Ta4AuGa (I422)

Ta4AuGa was modelled from Ta4CuGa (I422; itself a constructed crystal) by replacing Cu by Au.

Structure relaxed by r2SCAN in the program VASP. Also run on that structure: v2-sregTM (VASP). Relaxed separately: PBEsol (VASP) and the machine-learned potential MACE-MPA-0.

Computing times, on virtual CPUs of a shared Intel Xeon server
Method | k-points | One run
r2SCAN (VASP) | 10×10×10 | not given
r2SCAN (GPAW) | 10×10×10 | 4.6 min on 8 CPUs
PBEsol (VASP) | 10×10×10 | not given
v2-sregTM (VASP) | 10×10×10 | not given
MACE-MPA-0 | n/a | under 1 s on 1 CPU
One run is the wall time to compute the 6-atom cell from scratch, at fixed geometry with those k-points, plus any analysis of its bands, orbitals and charges, which differs between methods.

v2-sregTM is a simplified and regularised form of Tao and Mo's meta-GGA. The density of states is a broadened average over interpolated bands, and can be 20% or more from the value at the Fermi level itself.

The crystal is tetragonal (I422). Its primitive cell in POSCAR format:
Ta4AuGa
1.0
-3.1921 3.1921 2.5832
3.1921 -3.1921 2.5832
3.1921 3.1921 -2.5832
Au Ga Ta
1 1 4
Direct
0 0 0
0.5 0.5 0
0.0973 0.5973 0.1945
0.5973 0.4027 0.5
0.4027 0.9027 0.8055
0.9027 0.0973 0.5

Method | Formation energy (eV/atom) | Volume per atom (Å³) | Bulk modulus (GPa) | Density of states within 0.4 eV of E_F (states/eV per atom)
r2SCAN | −0.108 | 17.55 | n/a | 0.56
PBEsol | −0.095 | 17.24 | n/a | 0.64
MACE-MPA-0 | −0.058 | 17.56 | 229 | n/a
v2-sregTM | n/a | n/a | n/a | 0.63

It has no band gap in r2SCAN, and the states at the Fermi level are mainly Ta d.

At 0 K, MACE-MPA-0 finds no imaginary vibration in a supercell of 48 atoms.